Relaxed point defects in Y3Si6N11 (P4bm)

Each is one defect in a periodic cell, named by the atoms that it adds and removes. Nearby atoms may have rearranged, and its site needn't be the most stable one. Unless it was free, the lattice is the bulk crystal's, which may come from another functional.

Si in place of one N atom (N43Si25Y12, charge +3), relaxed in r2SCAN:
80
Lattice="0 0 9.7004 9.8998 0 0 0 9.8998 0" pbc="T T T"
Si 3.81 1.118 0.136
Y 1.805 3.125 0.075
Si 8.744 3.763 0.21
Si 1.169 6.127 0.187
Si 6.139 8.685 0.24
N 0.062 4.891 0.373
N 4.927 9.824 0.412
N 2.232 0.731 0.778
N 4.265 2.652 0.778
N 2.755 5.805 0.805
N 9.212 2.209 0.853
N 7.19 4.14 0.877
N 5.771 7.11 0.872
N 0.709 7.66 0.855
N 7.698 9.113 0.876
Si 2.103 0.638 2.442
Si 4.243 2.85 2.454
Si 2.865 5.762 2.509
Si 9.181 2.072 2.55
Si 7.04 4.158 2.591
Si 5.754 6.975 2.593
Si 0.714 7.773 2.573
Si 7.872 9.073 2.593
N 3.016 4.054 2.85
N 8.315 0.749 3.189
N 5.73 3.138 3.17
N 6.739 5.702 3.225
N 4.168 6.639 3.183
N 9.081 8.029 3.232
N 1.7 9.108 3.169
N 3.239 1.62 3.342
N 1.485 6.408 3.348
N 8.443 3.421 3.368
N 6.439 8.404 3.357
Si 1.854 2.947 3.58
Y 6.783 1.759 4.808
Y 4.95 4.914 4.77
Y 3.159 8.054 4.821
Y 9.885 9.802 4.836
Y 8.022 6.747 4.866
Si 1.146 6.115 5.035
Si 6.06 8.768 5.023
N 4.859 0.062 5.062
Si 3.653 1.248 5.083
Si 8.716 3.77 5.054
N 9.795 5.029 5.373
N 2.146 0.75 5.733
N 4.11 2.768 5.733
N 7.132 4.101 5.69
N 2.678 5.657 5.737
N 5.643 7.22 5.702
N 0.827 7.693 5.69
N 7.597 9.207 5.709
N 9.158 2.239 5.756
Y 1.5 3.41 6.24
Si 4.193 2.858 7.448
Si 7.015 4.157 7.413
Si 5.725 7.028 7.418
Si 0.764 7.813 7.41
Si 7.789 9.116 7.427
Si 2.064 0.722 7.451
Si 9.072 2.036 7.474
Si 2.885 5.751 7.456
N 0.821 1.858 7.994
N 5.739 3.176 8.036
N 3.068 4.109 8
N 6.747 5.744 7.966
N 4.166 6.711 8.026
N 9.077 8.092 7.951
N 1.743 9.085 8.05
N 8.108 0.767 8.059
N 3.485 1.436 8.167
N 8.395 3.446 8.227
N 1.468 6.429 8.196
N 6.428 8.397 8.235
Y 4.989 4.97 9.565
Y 8.106 6.748 9.603
Y 3.151 8.073 9.625
Y 9.864 9.847 9.575
Y 6.739 1.811 9.656

Si in place of one N atom (N43Si25Y12, charge +5), loosely relaxed in r2SCAN:
80
Lattice="0 0 9.7004 9.8998 0 0 0 9.8998 0" pbc="T T T"
Si 3.85 1.149 0.138
Si 1.255 6.118 0.229
Si 8.799 3.769 0.296
Si 6.163 8.747 0.272
N 5.041 0.058 0.458
N 2.296 0.581 0.778
N 4.101 2.73 0.771
N 0.351 4.701 0.836
N 2.878 5.968 0.8
N 0.624 7.599 0.825
N 9.153 2.182 0.882
N 7.248 4.255 0.888
N 5.702 7.2 0.901
N 7.736 9.133 0.89
Si 2.463 0.341 2.428
Si 3.999 2.895 2.478
Si 2.972 5.856 2.499
Si 0.684 7.725 2.537
Si 9.069 2.218 2.586
Si 6.892 4.25 2.585
Si 5.718 7.082 2.629
Si 7.912 9.12 2.606
Si 0.978 4.266 2.659
N 2.764 4.127 2.826
N 5.521 3.311 3.121
N 8.396 0.785 3.221
N 6.698 5.799 3.239
N 1.319 6.153 3.195
N 9.103 8.057 3.248
N 1.808 8.924 3.181
N 3.359 1.47 3.277
N 4.138 6.758 3.297
N 8.181 3.434 3.43
N 6.469 8.487 3.374
Y 6.694 1.836 4.768
Y 4.963 4.979 4.825
Y 8.029 6.765 4.863
Y 9.879 9.782 4.858
Si 3.696 1.219 4.994
Si 1.16 6.075 5.025
Si 8.664 3.759 5.082
Si 6.114 8.797 5.053
N 4.884 0.034 5.162
N 0.017 4.865 5.179
Y 3.251 8.118 5.154
N 2.184 0.741 5.675
N 9.161 2.242 5.735
N 4.159 2.734 5.679
N 2.685 5.65 5.692
N 5.68 7.248 5.725
N 0.766 7.605 5.68
N 7.648 9.21 5.729
N 7.149 4.187 5.762
Y 1.664 3.24 5.92
Si 2.109 0.667 7.399
Si 4.251 2.817 7.407
Si 2.851 5.687 7.424
Si 5.729 7.042 7.438
Si 0.738 7.748 7.414
Si 7.798 9.165 7.446
Si 9.117 2.072 7.462
Si 7.058 4.199 7.484
N 0.862 1.794 7.914
N 3.069 4.047 7.889
N 1.816 8.995 7.947
N 6.738 5.775 8.03
N 4.13 6.694 7.959
N 9.085 8.134 7.978
N 8.124 0.826 8.075
N 5.781 3.17 8.052
N 3.511 1.404 8.155
N 1.382 6.294 8.202
N 8.531 3.55 8.275
N 6.434 8.42 8.267
Y 1.867 3.008 9.567
Y 4.997 4.979 9.569
Y 8.06 6.823 9.623
Y 3.258 8.116 9.571
Y 9.878 9.823 9.575
Y 6.78 1.801 9.688

Si in place of one N atom (N43Si25Y12, charge +7), loosely relaxed in r2SCAN:
80
Lattice="0 0 9.7004 9.8998 0 0 0 9.8998 0" pbc="T T T"
Si 3.828 1.153 0.145
Si 1.251 6.143 0.269
Si 6.141 8.744 0.294
Si 8.772 3.745 0.367
N 5.003 0.043 0.479
N 2.271 0.607 0.773
N 4.085 2.75 0.752
N 2.882 5.921 0.784
N 0.701 7.669 0.819
N 9.141 2.118 0.935
N 7.178 4.15 0.856
N 5.702 7.177 0.899
N 7.719 9.144 0.903
N 0.248 4.765 1.035
Si 2.478 0.387 2.42
Si 8.599 1.983 2.504
Si 3.924 2.957 2.466
Si 3.017 5.837 2.481
Si 0.731 7.853 2.525
Si 6.841 4.244 2.553
Si 5.744 7.015 2.622
Si 7.846 9.057 2.62
N 2.557 4.113 2.809
Si 0.858 4.691 2.79
N 5.39 3.513 3.087
N 6.82 5.799 3.193
N 1.441 6.36 3.174
N 9.127 8.091 3.225
N 1.8 9.028 3.235
N 3.365 1.509 3.269
N 8.225 3.4 3.3
N 4.191 6.671 3.32
N 8.15 0.689 3.373
N 6.445 8.406 3.39
N 0.208 4.686 4.502
Y 8.027 6.773 4.839
Si 8.723 3.693 4.935
Y 5.034 4.975 4.863
Y 9.883 9.756 4.867
Si 3.722 1.217 4.958
Si 1.207 6.085 4.959
Si 6.106 8.76 5.039
N 4.913 0.036 5.192
Y 3.286 8.114 5.2
Y 6.703 1.664 5.421
N 2.209 0.757 5.669
N 9.253 2.283 5.747
N 4.203 2.716 5.668
N 2.655 5.627 5.718
N 5.677 7.236 5.74
N 0.592 7.472 5.7
N 7.384 4.345 5.753
N 7.616 9.224 5.753
Y 1.768 3.207 5.885
Si 2.14 0.647 7.394
Si 4.283 2.807 7.396
Si 2.846 5.679 7.449
Si 0.7 7.694 7.431
Si 9.193 2.105 7.484
Si 7.175 4.258 7.474
Si 5.722 7.05 7.457
Si 7.795 9.15 7.468
N 5.893 3.118 7.871
N 3.127 4.041 7.89
N 1.829 8.945 7.87
N 8.107 0.869 7.983
N 0.909 1.778 7.953
N 4.114 6.705 7.954
N 9.077 8.144 8.025
N 3.552 1.389 8.146
N 6.731 5.78 8.06
N 1.341 6.231 8.232
N 8.621 3.582 8.32
N 6.419 8.436 8.283
Y 6.717 1.778 9.583
Y 1.896 3.089 9.605
Y 5.007 4.979 9.561
Y 3.26 8.12 9.564
Y 0.003 9.825 9.561
Y 8.047 6.829 9.662

Si in place of one N atom (N43Si25Y12, charge -1), loosely relaxed in r2SCAN:
80
Lattice="0 0 9.7004 9.8998 0 0 0 9.8998 0" pbc="T T T"
Si 8.708 3.758 0.249
Si 1.185 6.135 0.248
Si 3.658 1.284 0.285
Si 6.235 8.607 0.286
N 9.896 4.948 0.422
N 2.019 0.997 0.879
N 9.093 2.204 0.892
N 3.955 2.924 0.878
N 7.154 4.143 0.892
N 2.74 5.751 0.891
N 5.944 6.969 0.879
N 0.801 7.69 0.891
N 7.874 8.903 0.878
Si 4.942 9.893 1.477
Si 1.986 0.869 2.597
Si 9.087 2.038 2.607
Si 4.076 2.958 2.597
Si 6.988 4.137 2.607
Si 2.907 5.757 2.606
Si 5.819 6.936 2.598
Si 0.808 7.857 2.606
Si 7.907 9.026 2.597
N 8.127 0.72 3.163
N 5.67 3.179 3.163
N 4.224 6.715 3.163
N 1.767 9.174 3.162
N 0.731 1.834 3.267
N 3.109 4.212 3.264
N 6.785 5.681 3.267
N 9.163 8.06 3.265
N 3.344 1.6 3.421
N 8.334 3.385 3.408
N 1.559 6.509 3.406
N 6.55 8.294 3.421
Y 6.738 1.789 4.731
Y 3.157 8.106 4.729
Y 4.948 4.946 4.764
Y 9.896 9.898 4.764
Y 1.801 3.143 4.86
Y 8.093 6.752 4.86
Si 3.762 1.182 5.063
Si 8.706 3.757 5.079
Si 1.188 6.138 5.077
Si 6.133 8.712 5.063
N 4.948 9.897 5.119
N 9.897 4.947 5.192
N 2.231 0.75 5.742
N 9.091 2.203 5.738
N 4.194 2.713 5.742
N 7.152 4.141 5.737
N 2.742 5.754 5.736
N 5.701 7.181 5.742
N 0.803 7.691 5.736
N 7.663 9.145 5.743
Si 2.067 0.776 7.457
Si 9.1 2.06 7.453
Si 4.169 2.877 7.457
Si 7.009 4.15 7.453
Si 2.884 5.744 7.452
Si 5.726 7.017 7.457
Si 0.793 7.835 7.452
Si 7.826 9.119 7.458
N 0.786 1.796 8.002
N 3.148 4.158 8.001
N 6.746 5.736 8.002
N 9.107 8.098 8.001
N 8.106 0.785 8.07
N 5.734 3.155 8.07
N 4.16 6.737 8.068
N 1.787 9.11 8.068
N 3.458 1.486 8.246
N 8.417 3.467 8.242
N 1.477 6.427 8.241
N 6.435 8.408 8.246
Y 9.895 -0.001 9.599
Y 1.734 3.213 9.626
Y 4.948 4.947 9.6
Y 8.16 6.685 9.627
Y 6.747 1.797 9.694
Y 3.148 8.096 9.689

Si in place of one N atom (N43Si25Y12, charge -3, atomic moments summing to 1.2 μB), loosely relaxed in r2SCAN:
80
Lattice="0 0 9.7004 9.8998 0 0 0 9.8998 0" pbc="T T T"
Y 1.772 3.099 0.129
Si 3.826 1.147 0.155
Si 8.668 3.802 0.178
Si 1.161 6.125 0.21
Si 6.155 8.716 0.206
N 5.079 0.066 0.333
N 9.863 4.963 0.324
N 2.358 0.534 0.778
N 8.95 2.22 0.79
N 4.156 2.711 0.817
N 7.142 4.283 0.842
N 2.711 5.733 0.859
N 5.677 7.191 0.867
N 0.761 7.666 0.876
N 7.714 9.044 0.871
Si 2.219 0.72 2.513
Si 9.045 2.092 2.53
Si 4.22 2.846 2.548
Si 6.978 4.218 2.568
Si 2.913 5.762 2.586
Si 5.682 7.074 2.598
Si 0.788 7.843 2.595
Si 7.862 9.124 2.589
Si 1.189 2.61 3.11
N 5.806 3.096 3.09
N 3.483 4.275 3.087
N 8.021 0.821 3.168
N 6.663 5.777 3.175
N 4.096 6.89 3.175
N 9.112 8.095 3.21
N 1.874 9.06 3.186
N 3.744 1.322 3.257
N 8.315 3.508 3.37
N 1.464 6.401 3.356
N 6.444 8.438 3.377
Y 0.078 0.123 4.558
Y 4.92 4.936 4.703
Y 6.709 1.85 4.76
Y 8.056 6.797 4.824
Y 3.129 8.152 4.89
Si 3.75 1.223 4.997
Si 8.709 3.817 5.025
Si 1.132 6.136 5.043
Si 6.103 8.762 5.073
N 4.91 0 5.314
N 9.696 5.152 5.37
N 2.247 0.717 5.72
N 9.121 2.271 5.736
N 4.218 2.734 5.71
N 7.111 4.134 5.699
N 2.667 5.675 5.738
N 5.706 7.188 5.714
N 0.842 7.725 5.705
N 7.674 9.125 5.714
Y 1.656 3.248 5.839
Si 2.083 0.759 7.431
Si 9.091 2.059 7.444
Si 4.163 2.866 7.426
Si 6.98 4.163 7.406
Si 2.866 5.738 7.449
Si 5.725 7.012 7.423
Si 0.786 7.853 7.416
Si 7.851 9.111 7.42
N 8.096 0.782 8.027
N 0.815 1.842 7.981
N 5.71 3.186 8.049
N 3.111 4.137 8.005
N 6.723 5.736 8.006
N 4.15 6.738 8.018
N 9.105 8.078 8.002
N 1.789 9.103 8.037
N 3.491 1.455 8.185
N 8.36 3.457 8.2
N 1.497 6.472 8.232
N 6.471 8.374 8.223
Y 6.743 1.823 9.641
Y 4.911 4.949 9.596
Y 8.081 6.751 9.628
Y 3.102 8.122 9.689
Y 9.898 9.884 9.665

Si in place of one N atom (N43Si25Y12, charge +2, atomic moments summing to 0.5 μB), loosely relaxed in r2SCAN:
80
Lattice="0 0 9.7004 9.8998 0 0 0 9.8998 0" pbc="T T T"
Y 1.765 3.11 0.072
Si 3.781 1.117 0.174
Si 8.733 3.751 0.215
Si 1.164 6.118 0.202
Si 6.132 8.682 0.241
N 0.019 4.915 0.36
N 4.921 9.826 0.419
N 2.196 0.732 0.793
N 9.213 2.198 0.847
N 4.223 2.667 0.798
N 2.747 5.78 0.83
N 7.177 4.119 0.875
N 5.786 7.101 0.869
N 0.728 7.659 0.862
N 7.695 9.105 0.874
Si 1.944 0.711 2.471
Si 4.275 2.85 2.478
Si 2.927 5.817 2.532
Si 9.243 2.007 2.56
Si 7.052 4.105 2.594
Si 5.759 6.98 2.59
Si 0.739 7.773 2.582
Si 7.876 9.061 2.593
N 3.293 4.197 3.009
N 8.261 0.732 3.191
N 5.797 3.018 3.155
N 6.693 5.657 3.216
N 4.164 6.79 3.174
N 9.09 8.008 3.218
N 1.727 9.096 3.168
N 3.178 1.678 3.321
Si 1.872 3.148 3.377
N 8.477 3.4 3.363
N 1.503 6.397 3.356
N 6.472 8.373 3.368
Y 6.807 1.734 4.798
Y 4.922 4.905 4.752
Y 3.139 8.105 4.823
Y 9.894 9.812 4.806
Y 8.012 6.738 4.853
N 4.857 0.074 5.008
Si 3.637 1.266 5.038
Si 8.722 3.764 5.047
Si 1.15 6.115 5.044
Si 6.051 8.764 5.016
N 9.79 5.034 5.377
N 2.158 0.737 5.733
N 4.077 2.767 5.741
N 7.133 4.086 5.686
N 2.679 5.663 5.747
N 5.637 7.223 5.709
N 0.819 7.694 5.694
N 7.589 9.2 5.711
N 9.172 2.233 5.75
Y 1.532 3.376 6.177
Si 7.006 4.144 7.407
Si 5.714 7.02 7.422
Si 0.762 7.81 7.413
Si 7.787 9.11 7.426
Si 2.072 0.717 7.451
Si 9.076 2.033 7.466
Si 4.179 2.848 7.456
Si 2.88 5.743 7.464
N 0.819 1.845 7.982
N 5.727 3.165 8.04
N 3.063 4.105 8.006
N 6.741 5.734 7.96
N 4.16 6.705 8.045
N 9.073 8.084 7.955
N 8.108 0.762 8.054
N 1.743 9.082 8.053
N 3.483 1.426 8.189
N 8.383 3.43 8.229
N 1.472 6.434 8.212
N 6.423 8.393 8.235
Y 4.979 4.956 9.573
Y 8.101 6.733 9.598
Y 9.865 9.844 9.575
Y 6.738 1.798 9.67
Y 3.132 8.076 9.654

Si in place of one N atom (N43Si25Y12, charge +4, atomic moments summing to 0.6 μB), loosely relaxed in r2SCAN:
80
Lattice="0 0 9.7004 9.8998 0 0 0 9.8998 0" pbc="T T T"
Si 3.83 1.133 0.114
Y 1.807 3.171 0.068
Si 8.744 3.782 0.218
Si 1.172 6.135 0.191
Si 6.14 8.694 0.249
N 0.061 4.905 0.384
N 4.929 9.839 0.444
N 2.255 0.703 0.772
N 4.236 2.675 0.775
N 2.757 5.787 0.807
N 9.225 2.224 0.87
N 7.181 4.141 0.876
N 5.752 7.125 0.875
N 0.73 7.671 0.861
N 7.701 9.12 0.882
Si 2.362 0.437 2.397
Si 4.218 2.865 2.453
Si 2.845 5.752 2.513
Si 9.084 2.128 2.554
Si 7.006 4.187 2.587
Si 5.741 6.985 2.595
Si 0.714 7.758 2.578
Si 7.877 9.08 2.596
N 2.933 4.027 2.864
N 8.325 0.76 3.201
N 5.692 3.173 3.176
N 6.742 5.728 3.229
N 4.16 6.612 3.194
N 9.094 8.052 3.242
N 1.732 9.072 3.196
N 3.236 1.595 3.326
Si 1.77 2.852 3.425
N 8.386 3.453 3.391
N 1.472 6.397 3.351
N 6.441 8.415 3.36
Y 6.762 1.777 4.831
Y 4.96 4.924 4.797
Y 8.033 6.751 4.865
Y 3.194 8.004 4.882
Y 9.88 9.796 4.862
Si 1.149 6.106 5.038
Si 6.068 8.772 5.029
N 4.849 0.049 5.06
Si 3.656 1.238 5.091
Si 8.704 3.77 5.076
N 9.842 4.976 5.348
N 2.123 0.809 5.725
N 4.11 2.768 5.714
N 7.129 4.122 5.705
N 2.685 5.658 5.73
N 5.643 7.225 5.703
N 0.812 7.677 5.692
N 7.601 9.214 5.716
N 9.149 2.235 5.758
Y 1.545 3.37 6.193
Si 2.06 0.74 7.448
Si 4.194 2.86 7.433
Si 7.016 4.17 7.426
Si 2.881 5.743 7.45
Si 5.73 7.034 7.422
Si 0.757 7.813 7.41
Si 7.789 9.123 7.437
Si 9.08 2.046 7.479
N 0.832 1.885 8.001
N 5.731 3.186 8.031
N 3.054 4.1 7.982
N 6.755 5.757 7.975
N 4.169 6.697 8.013
N 9.074 8.093 7.961
N 1.74 9.097 8.026
N 8.125 0.772 8.068
N 3.499 1.43 8.151
N 8.39 3.447 8.241
N 1.478 6.439 8.201
N 6.417 8.413 8.24
Y 6.745 1.814 9.635
Y 4.993 4.982 9.565
Y 8.104 6.754 9.611
Y 3.17 8.059 9.575
Y 9.861 9.841 9.581

Si in place of one N atom (N43Si25Y12, charge +6, atomic moments summing to 0.5 μB), loosely relaxed in r2SCAN:
80
Lattice="0 0 9.7004 9.8998 0 0 0 9.8998 0" pbc="T T T"
Si 3.842 1.161 0.163
Si 8.783 3.763 0.349
Si 1.248 6.13 0.275
Si 6.146 8.75 0.283
N 5.031 0.066 0.493
N 2.279 0.603 0.781
N 4.079 2.756 0.786
N 2.884 5.934 0.792
N 0.694 7.657 0.822
N 9.159 2.153 0.884
N 7.201 4.185 0.881
N 5.696 7.191 0.899
N 7.729 9.117 0.888
N 0.28 4.751 1.002
Si 2.434 0.397 2.437
Si 3.946 2.935 2.499
Si 3.008 5.857 2.489
Si 0.722 7.81 2.531
Si 8.941 2.069 2.553
Si 6.856 4.215 2.574
Si 5.735 7.041 2.623
Si 7.884 9.065 2.6
Si 0.896 4.533 2.824
N 2.663 4.143 2.865
N 5.467 3.35 3.158
N 6.742 5.773 3.214
N 1.422 6.306 3.174
N 9.117 8.05 3.223
N 1.787 9.003 3.228
N 8.27 0.715 3.264
N 3.333 1.508 3.289
N 4.177 6.717 3.315
N 8.155 3.347 3.379
N 6.477 8.423 3.392
N 0.207 4.684 4.569
Y 6.674 1.798 4.822
Y 8.013 6.782 4.837
Y 4.993 4.996 4.853
Y 9.864 9.765 4.866
Si 3.698 1.214 4.982
Si 8.717 3.71 4.979
Si 1.203 6.082 4.961
N 4.885 0.029 5.127
Si 6.11 8.785 5.051
Y 3.273 8.131 5.185
N 2.195 0.74 5.686
N 4.175 2.721 5.682
N 2.66 5.639 5.722
N 5.668 7.251 5.738
N 0.609 7.484 5.698
N 7.628 9.232 5.737
N 9.211 2.268 5.751
N 7.331 4.331 5.754
Y 1.746 3.2 5.918
Si 2.126 0.65 7.411
Si 4.28 2.805 7.411
Si 0.694 7.7 7.431
Si 9.153 2.091 7.482
Si 7.133 4.245 7.479
Si 2.837 5.676 7.454
Si 5.716 7.055 7.455
Si 7.785 9.175 7.456
N 0.892 1.79 7.935
N 3.097 4.036 7.898
N 1.817 8.951 7.892
N 5.84 3.175 7.973
N 6.733 5.792 8.048
N 4.112 6.699 7.962
N 9.063 8.138 8.005
N 8.139 0.843 8.061
N 3.539 1.39 8.165
N 1.34 6.241 8.234
N 8.591 3.584 8.304
N 6.408 8.446 8.271
Y 6.761 1.793 9.642
Y 1.863 3.051 9.611
Y 5.002 4.973 9.552
Y 8.05 6.831 9.642
Y 3.251 8.122 9.576
Y 9.881 9.824 9.556

Si in place of one N atom (N43Si25Y12, charge -2, atomic moments summing to 0.6 μB), loosely relaxed in r2SCAN:
80
Lattice="0 0 9.7004 9.8998 0 0 0 9.8998 0" pbc="T T T"
Si 3.821 1.153 0.148
Y 1.764 3.104 0.165
Si 8.675 3.802 0.176
Si 1.164 6.127 0.205
Si 6.15 8.718 0.203
N 5.068 0.065 0.321
N 9.872 4.959 0.323
N 2.35 0.548 0.779
N 8.978 2.222 0.791
N 4.158 2.712 0.816
N 7.144 4.27 0.841
N 2.716 5.734 0.85
N 5.672 7.194 0.868
N 0.77 7.671 0.872
N 7.707 9.053 0.871
Si 2.227 0.721 2.517
Si 9.052 2.098 2.533
Si 4.221 2.848 2.547
Si 6.976 4.219 2.566
Si 2.915 5.764 2.577
Si 5.685 7.077 2.598
Si 0.791 7.85 2.591
Si 7.861 9.126 2.588
Si 1.199 2.612 3.116
N 5.804 3.101 3.1
N 3.479 4.277 3.078
N 8.027 0.825 3.166
N 6.671 5.781 3.171
N 4.098 6.888 3.178
N 9.113 8.098 3.205
N 1.874 9.068 3.194
N 3.744 1.33 3.27
N 1.467 6.407 3.349
N 8.312 3.509 3.37
N 6.45 8.436 3.387
Y 0.071 0.119 4.566
Y 6.707 1.832 4.737
Y 4.912 4.94 4.7
Y 8.063 6.804 4.811
Y 3.136 8.143 4.877
Si 3.749 1.22 5.01
Si 8.683 3.804 5.025
Si 1.148 6.137 5.031
Si 6.104 8.761 5.083
N 4.91 0.003 5.328
N 9.798 5.039 5.353
N 2.227 0.765 5.723
N 9.13 2.273 5.735
N 4.149 2.755 5.717
N 7.114 4.152 5.702
N 2.67 5.667 5.736
N 5.71 7.185 5.714
N 0.817 7.705 5.7
N 7.679 9.122 5.714
Y 1.598 3.294 5.882
Si 2.076 0.747 7.435
Si 9.08 2.048 7.445
Si 4.174 2.872 7.435
Si 6.986 4.169 7.411
Si 2.875 5.744 7.449
Si 5.731 7.009 7.424
Si 0.776 7.842 7.413
Si 7.851 9.102 7.422
N 0.826 1.881 7.949
N 8.103 0.773 8.032
N 5.714 3.189 8.045
N 3.073 4.121 7.979
N 6.729 5.736 8.014
N 4.157 6.728 8.02
N 9.101 8.068 8.006
N 1.777 9.1 8.028
N 3.482 1.462 8.174
N 8.366 3.455 8.195
N 1.495 6.464 8.222
N 6.468 8.375 8.221
Y 4.918 4.952 9.607
Y 8.08 6.752 9.637
Y 6.746 1.817 9.652
Y 3.111 8.12 9.687
Y 9.896 9.874 9.673

Si in place of one Y atom (N44Si25Y11, charge +1), loosely relaxed in r2SCAN:
80
Lattice="0 0 9.7004 9.8998 0 0 0 9.8998 0" pbc="T T T"
Y 1.852 3.1 0.036
Y 3.165 8.123 0.045
Si 1.126 6.15 0.24
Si 3.811 1.189 0.285
Si 8.807 3.744 0.301
Si 6.111 8.785 0.262
N 9.679 5.138 0.41
N 4.82 9.795 0.49
N 7.104 3.575 0.775
N 5.703 7.171 0.829
N 2.211 0.807 0.913
N 9.516 2.332 0.912
N 4.089 2.783 0.91
N 2.654 5.649 0.89
N 0.796 7.718 0.891
N 7.71 9.027 0.892
Si 6.943 3.944 2.54
Si 5.74 6.959 2.527
Si 2.07 0.776 2.633
Si 9.194 2.037 2.593
Si 4.122 2.861 2.622
Si 2.86 5.701 2.61
Si 0.804 7.827 2.613
Si 7.867 9.063 2.589
N 6.756 5.606 2.934
N 8.159 0.751 3.131
N 3.139 4.144 3.233
N 4.176 6.693 3.163
N 9.137 8.078 3.215
N 1.811 9.094 3.202
N 0.804 1.747 3.304
N 5.679 3.087 3.256
N 3.44 1.487 3.421
N 8.372 3.379 3.359
N 1.506 6.444 3.406
N 6.512 8.286 3.413
Y 4.919 4.911 4.719
Y 8.06 6.661 4.658
Y 6.788 1.696 4.752
Y 1.833 3.125 4.849
Y 3.144 8.075 4.795
Y 0.014 9.857 4.761
Si 8.722 3.749 5.033
Si 3.779 1.148 5.095
Si 1.174 6.115 5.095
Si 6.136 8.695 5.086
N 0.027 4.89 5.207
N 4.918 9.831 5.185
N 9.044 2.196 5.741
N 7.196 4.271 5.683
N 2.733 5.717 5.741
N 5.794 7.132 5.744
N 2.232 0.758 5.764
N 4.195 2.704 5.764
N 0.767 7.667 5.752
N 7.619 9.299 5.772
Si 9.13 2.079 7.431
Si 7.043 4.308 7.367
Si 2.092 0.752 7.473
Si 4.152 2.865 7.464
Si 2.869 5.756 7.459
Si 5.709 7.055 7.471
Si 0.785 7.881 7.464
Si 7.736 9.244 7.493
N 0.755 1.727 8.026
N 5.809 3.134 8.01
N 3.227 4.186 8.049
N 9.122 8.36 8.026
N 6.716 5.771 8.091
N 4.135 6.77 8.052
N 1.843 9.093 8.087
N 7.877 1 8.195
N 1.43 6.427 8.236
N 3.448 1.515 8.285
N 8.36 3.454 8.259
N 6.41 8.455 8.252
Si 7.019 2.388 8.979
Y 4.879 4.98 9.622
Y 8.125 6.92 9.62
Y 0.046 0.037 9.682
